Relaxed point defects in LiZn6Al17Te32 (P-4)

Each is one defect in a periodic cell, named by the atoms that it adds and removes. Nearby atoms may have rearranged, and its site needn't be the most stable one. Unless it was free, the lattice is the bulk crystal's, which may come from another functional.

One Te vacancy (Al17LiTe31Zn6, charge +2), relaxed in r2SCAN:
55
Lattice="0 0 11.9102 12.1152 0 0 0 12.1152 0" pbc="T T T"
Al 9.054 2.951 0.002
Zn 0.071 6.119 0.007
Al 3.032 9.084 0.013
Zn 6.131 12 0.086
Te 4.512 4.619 1.548
Te 10.557 4.57 1.486
Te 7.644 1.442 1.611
Te 1.618 7.51 1.599
Te 7.646 7.513 1.585
Te 4.446 10.639 1.599
Te 10.45 10.567 1.649
Al 6.105 2.999 3.039
Al 6.02 9.088 3.024
Al 12.087 9.067 2.988
Al 11.696 3.367 3.443
Te 4.419 1.458 4.331
Te 1.558 10.711 4.332
Te 10.483 1.367 4.433
Te 1.574 4.643 4.426
Te 7.665 4.64 4.372
Te 4.487 7.46 4.406
Te 10.548 7.484 4.423
Te 7.624 10.683 4.366
Zn 3.002 9.104 5.908
Al 6.013 12.106 5.896
Zn 2.998 2.964 6.003
Zn 9.023 3.023 6.016
Al 6.083 6.05 5.956
Al 12.095 6.106 6.019
Zn 9.071 9.094 5.961
Al 0.012 12.058 5.992
Te 7.431 1.54 7.502
Te 4.613 4.477 7.497
Te 10.675 4.474 7.543
Te 7.491 7.62 7.529
Te 1.437 7.676 7.543
Te 4.617 10.53 7.469
Te 10.634 10.554 7.547
Te 1.409 1.533 7.562
Al 3.049 6.082 8.847
Al 9.064 0.039 8.948
Al 9.113 6.088 8.91
Al 2.999 12.025 8.891
Te 4.691 1.428 10.306
Te 10.608 1.674 10.295
Te 1.502 4.465 10.294
Te 10.7 7.643 10.324
Te 4.645 7.663 10.316
Te 1.53 10.46 10.337
Te 7.541 10.494 10.348
Te 7.51 4.5 10.365
Al 3.538 3.372 11.408
Li 11.92 11.926 11.777
Al 6.106 6.127 11.896
Al 9.135 9.079 11.904

One Te vacancy (Al17LiTe31Zn6, charge -2), relaxed in r2SCAN:
55
Lattice="0 0 11.9102 12.1152 0 0 0 12.1152 0" pbc="T T T"
Al 9.008 3.093 0.037
Zn 6.056 12.056 0.006
Li 11.929 12.102 0.018
Al 3.074 3.013 0.092
Al 6.885 7.282 0.444
Te 4.534 4.605 1.521
Te 1.583 7.522 1.54
Te 10.314 10.364 1.488
Te 1.576 1.466 1.559
Te 7.618 1.464 1.586
Te 10.56 4.615 1.566
Te 4.51 10.554 1.612
Al 6.014 8.576 2.691
Al 12.01 9.027 2.911
Al 0.068 3.038 2.957
Al 5.999 3.048 2.952
Te 7.509 10.411 4.213
Te 10.576 1.445 4.328
Te 7.612 4.669 4.318
Te 1.509 10.625 4.328
Te 4.47 1.435 4.373
Te 1.595 4.62 4.426
Te 4.406 7.399 4.461
Te 10.576 7.452 4.478
Al 6.039 11.972 5.797
Zn 9.068 3.029 5.861
Zn 9.03 9.085 5.931
Al 12.105 12.097 5.908
Zn 3.045 3.005 6.003
Al 0.024 6.006 6.035
Al 6.045 6.019 5.968
Zn 2.978 9.062 5.952
Te 7.449 1.507 7.339
Te 1.441 1.503 7.523
Te 10.622 4.426 7.523
Te 7.508 7.567 7.534
Te 4.587 10.54 7.47
Te 10.605 10.613 7.486
Te 4.684 4.444 7.594
Te 1.522 7.547 7.606
Al 9.041 0.115 8.906
Al 9.117 6.039 8.989
Al 3.038 12.07 8.974
Al 3.192 6.054 9.067
Te 10.787 7.67 10.177
Te 10.516 1.746 10.302
Te 1.455 10.524 10.332
Te 7.538 10.599 10.262
Te 4.619 1.571 10.359
Te 1.557 4.469 10.367
Te 4.736 7.756 10.482
Te 7.469 4.916 10.768
Al 8.931 8.802 11.737
Zn 0.006 6.07 11.851
Al 3 9.152 11.892

One Te vacancy (Al17LiTe31Zn6, charge +1, atomic moments summing to 0.4 μB), relaxed in r2SCAN:
55
Lattice="0 0 11.9102 12.1152 0 0 0 12.1152 0" pbc="T T T"
Al 9.049 2.938 0.02
Al 5.997 6.032 0.019
Al 3.027 9.089 0.028
Al 9.111 9.064 0.002
Zn 6.078 12.041 0.057
Te 10.557 4.573 1.484
Te 7.626 1.432 1.621
Te 4.462 4.581 1.615
Te 1.61 7.51 1.606
Te 7.607 7.49 1.556
Te 4.447 10.637 1.611
Te 10.452 10.563 1.634
Al 6.082 3.018 3.03
Al 6.023 9.068 3.015
Al 12.076 9.061 2.986
Al 11.694 3.374 3.44
Te 1.55 10.706 4.328
Te 10.498 1.352 4.418
Te 4.432 1.45 4.357
Te 1.569 4.642 4.435
Te 7.66 4.624 4.397
Te 4.484 7.448 4.405
Te 10.531 7.482 4.424
Te 7.617 10.669 4.371
Zn 3.01 9.098 5.899
Al 6.019 12.097 5.915
Zn 2.991 2.954 6.012
Zn 9.051 3.012 6.007
Al 6.068 6.032 5.97
Al 12.09 6.112 6.023
Zn 9.057 9.087 5.971
Al 0.016 12.049 5.999
Te 7.46 1.538 7.491
Te 4.566 4.492 7.522
Te 10.678 4.475 7.55
Te 7.486 7.598 7.545
Te 1.427 7.695 7.526
Te 4.608 10.516 7.467
Te 1.417 1.505 7.575
Te 10.63 10.546 7.553
Al 2.973 6.077 8.909
Al 9.105 6.068 8.938
Al 3.038 12.033 8.938
Al 9.055 0.029 8.96
Te 4.711 1.426 10.278
Te 10.602 1.658 10.308
Te 1.483 4.443 10.314
Te 10.686 7.638 10.339
Te 4.619 7.658 10.346
Te 1.528 10.451 10.34
Te 7.503 4.474 10.388
Te 7.532 10.496 10.367
Al 3.976 3.82 10.99
Li 11.95 11.938 11.785
Zn 0.104 6.097 11.885

One Te vacancy (Al17LiTe31Zn6, charge -1, atomic moments summing to 0.4 μB), relaxed in r2SCAN:
55
Lattice="0 0 11.9102 12.1152 0 0 0 12.1152 0" pbc="T T T"
Al 3.146 3.106 0.048
Al 9.028 3.071 0.02
Zn 6.05 12.094 0.003
Li 11.98 0 0.066
Al 6.58 6.944 0.44
Te 4.649 4.74 1.525
Te 1.58 7.516 1.543
Te 10.278 10.342 1.523
Te 7.623 1.472 1.581
Te 1.675 1.554 1.551
Te 10.55 4.604 1.564
Te 4.496 10.576 1.586
Al 6.023 8.731 2.742
Al 12.008 9.011 2.931
Al 0.083 3.048 2.956
Al 6.055 3.073 2.972
Te 7.552 10.476 4.214
Te 10.598 1.439 4.326
Te 1.507 10.639 4.304
Te 4.491 1.457 4.36
Te 1.6 4.637 4.421
Te 7.66 4.655 4.353
Te 4.446 7.423 4.429
Te 10.554 7.437 4.466
Al 6.041 12.003 5.817
Zn 9.093 2.99 5.898
Zn 2.974 9.086 5.928
Zn 9.041 9.083 5.927
Al 12.108 12.086 5.919
Zn 3.037 3.009 5.987
Al 0.018 6.01 6.022
Al 6.062 6.021 5.955
Te 7.47 1.481 7.393
Te 1.439 1.515 7.516
Te 10.65 4.422 7.537
Te 7.5 7.585 7.519
Te 4.585 10.549 7.462
Te 10.626 10.568 7.495
Te 4.676 4.453 7.564
Te 1.501 7.579 7.578
Al 9.053 0.031 8.943
Al 9.109 6.039 8.937
Al 3.151 6.055 9.003
Al 3.034 12.088 8.968
Te 4.641 1.6 10.335
Te 10.526 1.688 10.314
Te 10.691 7.655 10.264
Te 1.457 10.539 10.337
Te 7.489 10.525 10.318
Te 1.553 4.482 10.357
Te 4.694 7.745 10.435
Te 7.469 4.831 10.657
Al 8.864 8.78 11.838
Zn 0.003 6.055 11.872
Al 2.977 9.141 11.885

One Te vacancy (Al17LiTe31Zn6, charge -3, atomic moments summing to 0.4 μB), loosely relaxed in r2SCAN:
55
Lattice="0 0 11.9102 12.1152 0 0 0 12.1152 0" pbc="T T T"
Li 11.964 12.064 0.015
Al 3.052 3.004 0.101
Al 6.878 7.175 0.602
Te 4.515 4.612 1.49
Te 1.589 7.519 1.548
Te 10.337 10.422 1.513
Te 1.553 1.446 1.568
Te 7.632 1.464 1.564
Te 10.533 4.594 1.55
Te 4.54 10.528 1.582
Al 6.221 8.66 2.731
Al 0.047 3.035 2.945
Al 5.978 3.044 2.905
Al 12.023 9.056 2.894
Te 10.57 1.45 4.349
Te 7.575 4.651 4.312
Te 1.509 10.63 4.342
Te 7.566 10.582 4.328
Te 4.492 1.437 4.388
Te 1.582 4.633 4.386
Te 4.469 7.476 4.441
Te 10.539 7.49 4.423
Zn 9.034 3.032 5.874
Al 6.063 12.045 5.888
Al 12.102 12.095 5.922
Zn 3.032 3.021 5.966
Al 6.028 6.043 5.962
Al 12.102 6.028 5.963
Zn 2.989 9.052 5.953
Zn 9.025 9.115 5.951
Te 7.458 1.573 7.442
Te 1.443 1.518 7.511
Te 10.651 4.432 7.481
Te 1.445 7.565 7.545
Te 7.524 7.559 7.537
Te 4.592 10.543 7.485
Te 10.627 10.603 7.512
Te 4.63 4.468 7.562
Al 9.051 0.091 8.938
Al 9.136 6.009 8.976
Al 3.102 6.077 9.021
Al 3.035 12.067 8.965
Te 10.748 7.664 10.224
Te 10.583 1.69 10.297
Te 1.479 10.517 10.336
Te 7.544 10.572 10.288
Te 4.591 1.574 10.358
Te 1.515 4.451 10.366
Te 4.669 7.656 10.431
Te 7.51 4.76 10.609
Al 9.027 3.059 11.878
Zn 12.113 6.071 11.861
Al 8.874 8.776 11.87
Al 3.041 9.105 11.865
Zn 6.047 12.053 11.907

One Zn vacancy (Al17LiTe32Zn5, charge -1, atomic moments summing to 0.6 μB), relaxed in r2SCAN:
55
Lattice="0 0 11.9102 12.1152 0 0 0 12.1152 0" pbc="T T T"
Al 6.055 6.05 0.008
Al 3.02 9.092 0.028
Al 9.131 3.037 0.055
Te 10.672 4.602 1.416
Te 1.59 7.503 1.518
Te 7.622 7.524 1.548
Te 1.646 1.483 1.616
Te 7.639 1.459 1.566
Te 4.486 4.576 1.557
Te 10.474 10.583 1.574
Te 4.475 10.66 1.577
Al 12.109 3.044 2.91
Al 12.111 9.066 2.914
Al 6.1 3.015 3.003
Al 6.032 9.099 2.995
Te 7.668 4.648 4.346
Te 4.493 1.452 4.388
Te 10.57 1.46 4.393
Te 1.55 4.624 4.394
Te 4.455 7.504 4.377
Te 10.577 7.5 4.405
Te 1.551 10.675 4.387
Te 7.648 10.682 4.354
Al 6.043 6.03 5.913
Al 6.06 12.099 5.924
Zn 2.977 3.014 5.957
Zn 9.098 3.03 5.953
Al 12.107 6.044 5.975
Zn 2.969 9.077 5.975
Zn 9.097 9.087 5.956
Al 12.086 12.109 5.968
Te 7.486 1.546 7.485
Te 4.614 4.468 7.495
Te 7.469 7.611 7.474
Te 4.612 10.549 7.486
Te 1.447 1.532 7.561
Te 10.636 4.519 7.55
Te 1.451 7.575 7.565
Te 10.651 10.559 7.553
Al 9.071 0.037 8.966
Al 3.017 5.965 8.971
Al 9.094 6.149 8.966
Al 3.044 12.065 8.973
Te 4.619 1.601 10.321
Te 10.593 1.662 10.298
Te 4.636 7.632 10.342
Te 1.52 10.459 10.322
Te 7.495 10.544 10.347
Te 7.502 4.486 10.366
Te 10.662 7.615 10.384
Te 1.442 4.582 10.51
Al 9.129 9.085 11.833
Li 0.001 0.016 11.89
Zn 6.05 0.008 11.909
Al 2.977 2.984 11.874

One Al vacancy (Al16LiTe32Zn6, charge -3), relaxed in r2SCAN:
55
Lattice="0 0 11.9102 12.1152 0 0 0 12.1152 0" pbc="T T T"
Zn 12.103 6.053 0.004
Zn 6.05 12.11 0.012
Al 3.07 3.065 0.105
Al 9.054 9.027 0.115
Te 7.656 1.475 1.548
Te 4.6 4.627 1.458
Te 10.519 4.552 1.549
Te 1.593 7.536 1.546
Te 7.533 7.49 1.504
Te 4.452 10.616 1.547
Te 1.616 1.489 1.595
Te 10.512 10.617 1.582
Al 0.054 3.046 2.942
Al 6.009 3.051 2.906
Al 6.122 9.081 2.925
Al 12.082 9.076 2.937
Te 4.509 1.441 4.39
Te 10.594 1.481 4.4
Te 7.612 4.603 4.38
Te 1.6 4.664 4.356
Te 4.526 7.535 4.4
Te 10.548 7.49 4.386
Te 1.552 10.655 4.385
Te 7.642 10.709 4.375
Zn 3.026 3.033 5.934
Al -0.001 6.049 5.935
Zn 9.053 9.068 5.948
Al 6.055 12.107 5.948
Zn 9.066 3.024 5.973
Al 6.053 6.045 5.952
Zn 3.029 9.078 5.981
Al 12.111 12.101 5.954
Te 1.479 1.515 7.512
Te 7.47 1.553 7.533
Te 4.575 4.518 7.52
Te 10.678 4.499 7.505
Te 1.419 7.604 7.516
Te 7.523 7.565 7.532
Te 4.634 10.549 7.531
Te 10.632 10.567 7.514
Al 9.068 0.025 8.982
Al 9.083 5.986 9.018
Al 3.028 6.107 9.005
Al 3.047 12.071 8.992
Te 10.631 1.616 10.297
Te 1.486 10.5 10.327
Te 4.596 1.604 10.353
Te 1.475 4.452 10.375
Te 7.488 4.573 10.439
Te 4.624 7.551 10.395
Te 10.652 7.669 10.355
Te 7.542 10.514 10.381
Al 9.044 3.046 11.795
Al 3.066 9.04 11.796
Li 0.003 0.014 11.903

One Al vacancy (Al16LiTe32Zn6, charge -2, atomic moments summing to 0.6 μB), relaxed in r2SCAN:
55
Lattice="0 0 11.9102 12.1152 0 0 0 12.1152 0" pbc="T T T"
Zn 12.108 6.049 0.008
Zn 6.043 12.105 0.01
Al 3.056 3.068 0.088
Al 9.091 9.074 0.066
Te 4.709 4.616 1.367
Te 1.594 7.529 1.546
Te 7.619 7.487 1.502
Te 4.448 10.607 1.542
Te 7.654 1.444 1.568
Te 1.632 1.507 1.609
Te 10.517 4.561 1.562
Te 10.52 10.628 1.587
Al 6.029 3.037 2.932
Al 6.092 9.06 2.912
Al 12.089 9.076 2.943
Al 0.044 3.036 2.961
Te 4.489 1.448 4.385
Te 10.581 1.466 4.404
Te 7.62 4.61 4.383
Te 1.583 4.659 4.371
Te 4.519 7.506 4.387
Te 10.534 7.499 4.388
Te 1.559 10.656 4.381
Te 7.625 10.684 4.369
Zn 3.013 3.031 5.949
Al 12.098 6.051 5.946
Al 6.035 12.109 5.941
Zn 9.071 3.024 5.967
Al 6.048 6.035 5.957
Zn 3.025 9.068 5.971
Zn 9.043 9.072 5.96
Al 12.114 12.095 5.955
Te 1.463 1.521 7.519
Te 7.47 1.56 7.526
Te 4.578 4.51 7.53
Te 10.664 4.491 7.524
Te 1.421 7.605 7.518
Te 7.502 7.573 7.537
Te 4.629 10.546 7.523
Te 10.63 10.565 7.516
Al 9.066 0.025 8.975
Al 9.086 6.025 9.008
Al 3.029 6.103 9.006
Al 3.038 12.073 8.982
Te 10.618 1.64 10.282
Te 10.669 7.67 10.346
Te 1.476 10.513 10.327
Te 4.6 1.603 10.353
Te 1.467 4.453 10.368
Te 4.622 7.57 10.39
Te 7.527 10.516 10.364
Te 7.482 4.576 10.486
Al 3.046 9.046 11.793
Li 0.008 0.043 11.904
Al 9.064 3.01 11.854

One interstitial Te atom (Al17LiTe33Zn6, charge -2), loosely relaxed in r2SCAN:
57
Lattice="0 0 11.9102 12.1152 0 0 0 12.1152 0" pbc="T T T"
Li 12.064 12.086 0.034
Zn 6.074 0.008 0.062
Al 9.237 2.849 0.131
Zn 12.076 6.088 0.053
Al 2.881 9.244 0.118
Te 7.452 7.432 1.29
Te 1.637 1.46 1.546
Te 4.502 4.597 1.461
Te 10.627 4.51 1.587
Te 1.55 7.541 1.633
Te 10.423 10.554 1.59
Te 4.474 10.66 1.606
Te 7.552 1.537 1.663
Al 6.102 9.056 2.885
Al 0.094 2.975 2.963
Al 12.036 9.084 2.984
Al 5.99 3.171 3.317
Te 4.412 0.988 4.095
Te 8.074 4.808 4.053
Te 7.69 10.607 4.349
Te 10.615 1.414 4.378
Te 1.605 4.574 4.357
Te 4.595 7.523 4.366
Te 10.568 7.478 4.423
Te 1.543 10.646 4.364
Zn 2.883 2.596 5.654
Al 6.394 6.102 5.697
Zn 9.092 3.101 5.823
Te 5.131 3.878 5.782
Al 6.042 12.053 5.846
Al 0.03 5.99 5.917
Zn 3.085 9.081 5.918
Zn 9.089 9.049 5.991
Al 0 12.066 5.962
Te 7.52 1.536 7.396
Te 1.466 7.588 7.435
Te 1.461 1.485 7.541
Te 10.731 4.441 7.495
Te 4.643 10.533 7.5
Te 10.666 10.535 7.529
Te 7.547 7.571 7.564
Al 9.09 0.041 8.907
Te 4.951 4.798 8.901
Al 9.22 6.044 8.922
Al 3.042 12.018 8.984
Al 2.908 6.232 9.168
Te 10.672 1.574 10.296
Te 10.721 7.697 10.32
Te 1.406 10.514 10.326
Te 7.536 10.574 10.35
Te 4.602 1.515 10.355
Te 1.36 4.518 10.41
Te 4.432 7.983 10.429
Te 7.869 4.409 10.47
Al 5.711 5.796 11.298
Al 3.001 3.017 11.877
Al 9.056 9.042 11.889

One interstitial Te atom (Al17LiTe33Zn6, charge -1, atomic moments summing to 0.5 μB), relaxed in r2SCAN:
57
Lattice="0 0 11.9102 12.1152 0 0 0 12.1152 0" pbc="T T T"
Al 9.353 2.853 0.024
Li 12.085 12.107 0.045
Zn 12.039 6.081 0.067
Al 2.818 9.362 0.189
Te 7.523 7.438 1.368
Te 7.697 1.388 1.484
Te 1.673 1.477 1.547
Te 4.534 4.566 1.48
Te 10.569 4.516 1.615
Te 1.523 7.56 1.615
Te 10.43 10.539 1.566
Te 4.477 10.772 1.67
Al 0.091 2.984 2.937
Al 6.171 3.001 2.882
Al 6.073 9.079 2.888
Al 12.01 9.06 2.994
Te 4.574 1.278 4.143
Te 7.867 4.614 4.108
Te 1.6 4.623 4.298
Te 4.553 7.485 4.307
Te 1.549 10.644 4.333
Te 7.683 10.606 4.337
Te 10.62 1.403 4.35
Te 10.534 7.424 4.411
Zn 2.83 2.715 5.616
Al 6.211 5.949 5.67
Zn 9.094 2.985 5.858
Al 0.03 5.988 5.922
Zn 3.075 9.072 5.882
Al 12.099 12.03 5.939
Al 6.099 12.075 5.862
Zn 9.061 9.003 5.973
Te 4.971 3.842 6.545
Te 1.459 7.617 7.428
Te 4.646 10.534 7.438
Te 1.453 1.472 7.465
Te 7.557 1.495 7.46
Te 10.716 4.416 7.456
Te 7.476 7.472 7.463
Te 10.681 10.46 7.498
Al 9.181 6.016 8.87
Al 3.027 12.012 8.932
Al 9.152 12.089 8.903
Te 4.997 5.08 9.132
Al 2.832 6.366 9.276
Te 10.764 1.542 10.22
Te 4.597 1.53 10.285
Te 10.706 7.661 10.274
Te 1.38 10.546 10.307
Te 7.546 10.501 10.281
Te 1.339 4.527 10.409
Te 7.882 4.412 10.499
Te 4.4 8.09 10.558
Al 5.891 6.017 11.565
Al 3.006 3.027 11.834
Al 9.093 9.038 11.842
Zn 6.054 12.06 11.853

One interstitial Li atom (Al17Li2Te32Zn6, charge +1), relaxed in r2SCAN:
57
Lattice="0 0 11.9102 12.1152 0 0 0 12.1152 0" pbc="T T T"
Te 10.652 10.52 1.442
Te 7.526 1.559 1.466
Te 1.655 1.51 1.613
Te 4.482 4.612 1.557
Te 10.528 4.594 1.568
Te 1.604 7.489 1.572
Te 7.622 7.512 1.564
Te 4.443 10.632 1.58
Li 9.14 -0.001 2.943
Al 0.093 3.087 2.938
Al 0.019 9.039 3.006
Al 5.974 9.048 2.99
Al 6.054 3.066 3.055
Te 4.476 1.447 4.383
Te 1.605 4.669 4.398
Te 7.658 4.662 4.383
Te 4.455 7.469 4.418
Te 10.554 7.485 4.414
Te 1.577 10.684 4.367
Te 10.669 1.575 4.493
Te 7.555 10.566 4.464
Al 6.021 0.021 5.963
Zn 2.988 3.015 5.97
Zn 9.047 3.074 6.014
Al 6.048 6.046 5.964
Al 0.011 6.054 5.971
Zn 9.135 9.037 6.024
Zn 2.996 9.089 5.971
Al 0.035 12.074 5.988
Te 7.473 1.557 7.511
Te 4.615 4.469 7.52
Te 10.675 4.503 7.545
Te 7.483 7.609 7.536
Te 4.618 10.55 7.503
Te 10.657 10.571 7.547
Te 1.455 1.52 7.55
Te 1.433 7.616 7.551
Al 3.021 6.021 8.917
Al 9.11 6.094 8.922
Al 9.078 0.044 8.955
Al 3.043 12.066 8.964
Te 4.61 1.61 10.313
Te 10.619 1.661 10.281
Te 7.512 4.5 10.349
Te 4.631 7.639 10.328
Te 10.68 7.668 10.313
Te 1.522 10.451 10.303
Te 7.519 10.535 10.35
Te 1.467 4.468 10.351
Li 0.096 0.073 11.819
Al 3.011 3.001 11.898
Al 9.138 3.037 11.875
Al 6.051 6.061 11.904
Zn 12.114 6.061 11.907
Al 3.004 9.081 11.907
Al 9.086 9.069 11.864
Zn 5.974 12.066 11.865

One interstitial Zn atom (Al17LiTe32Zn7, charge +2), loosely relaxed in r2SCAN:
57
Lattice="0 0 11.9102 12.1152 0 0 0 12.1152 0" pbc="T T T"
Al 2.99 3.026 0.012
Al 6.035 6.072 0.012
Zn 12.089 6.098 0.017
Al 2.979 9.103 0.011
Te 7.533 1.551 1.498
Te 10.605 10.603 1.472
Te 1.642 1.521 1.638
Te 4.482 4.616 1.583
Te 10.498 4.626 1.587
Te 1.556 7.538 1.594
Te 7.608 7.528 1.588
Te 4.408 10.66 1.605
Al 0.063 3.102 2.918
Al 5.944 9.063 2.979
Zn 9.093 12.112 2.988
Al 6.041 3.089 3.107
Al 12.113 9.079 3.059
Te 4.456 1.457 4.393
Te 1.562 4.659 4.414
Te 7.64 4.699 4.405
Te 4.442 7.499 4.438
Te 10.52 7.507 4.421
Te 1.567 10.714 4.391
Te 10.605 1.566 4.497
Te 7.543 10.597 4.495
Al 5.982 0.075 6.007
Zn 2.973 3.029 5.987
Al 6.017 6.067 5.995
Al 12.103 6.074 5.982
Zn 2.975 9.103 6.002
Al 0.016 12.063 6.025
Zn 8.988 3.121 6.054
Zn 9.139 9.025 6.072
Te 7.446 1.588 7.548
Te 4.588 4.484 7.542
Te 4.602 10.568 7.525
Te 1.418 1.551 7.56
Te 10.655 4.527 7.56
Te 1.404 7.633 7.568
Te 7.45 7.635 7.568
Te 10.632 10.581 7.583
Al 2.993 6.038 8.937
Al 9.085 6.114 8.947
Al 9.055 0.068 8.978
Al 3.016 12.093 8.976
Te 4.589 1.632 10.339
Te 10.611 1.691 10.279
Te 10.652 7.705 10.341
Te 1.497 10.47 10.315
Te 1.44 4.496 10.384
Te 7.491 4.504 10.37
Te 4.605 7.65 10.357
Te 7.484 10.558 10.354
Li 0.111 0.138 11.807
Al 9.151 3.064 11.881
Al 9.027 9.093 11.873
Zn 5.93 12.06 11.873

One interstitial Al atom (Al18LiTe32Zn6, charge +3), loosely relaxed in r2SCAN:
57
Lattice="0 0 11.9102 12.1152 0 0 0 12.1152 0" pbc="T T T"
Al 3.001 3.016 0.024
Al 6.039 6.057 0.021
Zn 12.111 6.083 0.035
Al 2.983 9.09 0.02
Te 7.547 1.53 1.515
Te 10.606 10.603 1.495
Te 4.5 4.597 1.599
Te 10.504 4.627 1.606
Te 1.558 7.539 1.616
Te 7.621 7.506 1.607
Te 4.406 10.651 1.62
Te 1.665 1.498 1.654
Al 0.092 3.105 2.891
Al 5.938 9.035 2.963
Al 9.095 12.106 3.013
Al 0.026 9.057 3.112
Al 6.039 3.09 3.156
Te 4.456 1.445 4.408
Te 1.564 4.638 4.426
Te 7.654 4.699 4.424
Te 10.528 7.491 4.437
Te 1.586 10.711 4.408
Te 10.614 1.552 4.507
Te 4.451 7.498 4.457
Te 7.555 10.592 4.516
Al 5.968 0.095 6.047
Zn 2.975 3.024 6.008
Al 0.003 6.061 5.999
Al 6.02 6.059 6.016
Zn 2.981 9.091 6.025
Zn 8.97 3.148 6.103
Zn 9.188 8.985 6.123
Al 0.042 12.024 6.061
Te 4.61 10.554 7.543
Te 1.419 1.545 7.575
Te 7.451 1.589 7.572
Te 4.594 4.47 7.558
Te 10.674 4.513 7.581
Te 1.41 7.622 7.583
Te 7.457 7.627 7.589
Te 10.648 10.565 7.615
Al 9.065 0.064 8.99
Al 3.001 6.029 8.954
Al 9.101 6.107 8.966
Al 3.019 12.084 8.992
Te 4.601 1.627 10.346
Te 10.631 1.677 10.286
Te 1.499 10.452 10.323
Te 1.449 4.482 10.398
Te 7.503 4.488 10.385
Te 4.615 7.644 10.371
Te 10.671 7.698 10.365
Te 7.491 10.545 10.356
Li 0.142 0.149 11.803
Zn 5.897 12.008 11.848
Al 9.193 3.072 11.877
Al 9.007 9.062 11.869

One interstitial Al atom (Al18LiTe32Zn6, charge +2, atomic moments summing to 0.4 μB), loosely relaxed in r2SCAN:
57
Lattice="0 0 11.9102 12.1152 0 0 0 12.1152 0" pbc="T T T"
Al 2.985 3.025 0.026
Al 9.116 3.049 0.003
Al 6.013 6.068 0.018
Zn 12.107 6.053 0.043
Al 2.987 9.069 0.019
Te 7.36 1.638 1.497
Te 10.711 10.417 1.47
Te 10.497 4.593 1.614
Te 4.391 4.697 1.594
Te 1.628 7.453 1.609
Te 7.608 7.498 1.603
Te 4.401 10.638 1.62
Te 1.639 1.512 1.656
Al 9.231 0.12 2.807
Al 0.069 3.087 2.954
Al 5.985 9.081 2.978
Al 5.929 3.161 3.123
Al 0.07 8.955 3.1
Te 4.43 1.458 4.421
Te 7.626 4.684 4.419
Te 1.567 10.682 4.412
Te 7.633 10.67 4.427
Te 1.567 4.648 4.451
Te 4.486 7.528 4.455
Te 10.527 7.459 4.458
Te 10.652 1.568 4.613
Al 6.009 0.087 5.991
Zn 2.97 3.023 6.029
Al 12.105 6.046 6.027
Al 6.034 6.073 6.014
Zn 2.999 9.102 6.02
Zn 8.966 3.134 6.098
Zn 9.173 9.042 6.063
Al 0.052 12.022 6.089
Te 4.639 10.569 7.522
Te 1.438 1.525 7.606
Te 7.443 1.581 7.576
Te 4.601 4.487 7.556
Te 10.654 4.495 7.597
Te 1.418 7.627 7.579
Te 7.48 7.646 7.564
Te 10.64 10.555 7.627
Al 9.054 0.051 9.003
Al 2.998 6.031 8.952
Al 9.099 6.112 8.959
Al 3.058 12.087 8.999
Te 10.593 1.651 10.345
Te 4.619 7.655 10.343
Te 1.524 10.462 10.325
Te 4.607 1.641 10.355
Te 1.437 4.47 10.373
Te 7.492 4.509 10.386
Te 10.682 7.671 10.36
Te 7.5 10.542 10.403
Li 0.113 0.092 11.843
Al 9.042 9.024 11.879
Zn 5.889 12.037 11.872

Te in place of one Li atom (Al17Te33Zn6, charge +1), relaxed in r2SCAN:
56
Lattice="0 0 11.9102 12.1152 0 0 0 12.1152 0" pbc="T T T"
Al 9.008 3.008 0.048
Zn 12.101 6.044 0.006
Al 9.123 9.07 0.036
Zn 6.053 12.061 0.02
Al 3.027 9.005 0.099
Te 4.501 4.619 1.543
Te 7.615 1.43 1.604
Te 10.568 4.501 1.562
Te 1.544 7.476 1.616
Te 7.61 7.484 1.573
Te 4.459 10.606 1.6
Te 10.417 10.56 1.638
Te 1.928 1.574 1.909
Al 6.085 3.049 3.009
Al 6.037 9.062 3.04
Al 12.022 9.08 2.971
Al 0.018 3.031 3.091
Te 7.644 10.693 4.334
Te 10.552 1.413 4.407
Te 4.473 1.49 4.396
Te 7.659 4.639 4.383
Te 1.584 4.663 4.436
Te 4.475 7.461 4.41
Te 10.525 7.482 4.417
Te 1.539 10.638 4.384
Zn 9.055 9.086 5.946
Al 6.04 12.087 5.888
Zn 2.985 3.029 6.002
Zn 9.079 3.01 5.958
Al 6.057 6.031 5.962
Al 12.09 6.093 5.972
Zn 3.016 9.073 5.951
Al 12.102 12.065 5.963
Te 1.43 1.506 7.537
Te 7.437 1.539 7.466
Te 4.623 4.458 7.539
Te 10.655 4.522 7.504
Te 7.465 7.623 7.526
Te 4.645 10.527 7.468
Te 10.633 10.535 7.544
Te 1.455 7.613 7.558
Al 3.021 6.002 8.927
Al 9.097 6.1 8.91
Al 3.097 12.089 8.891
Al 8.97 12.061 8.892
Te 10.351 1.888 10.006
Te 1.587 10.34 10.217
Te 4.636 1.559 10.344
Te 4.604 7.647 10.333
Te 10.668 7.642 10.344
Te 1.46 4.45 10.364
Te 7.49 4.508 10.355
Te 7.503 10.474 10.382
Te 0.532 0.638 11.446
Al 3.042 2.988 11.885
Al 6.05 6.079 11.908
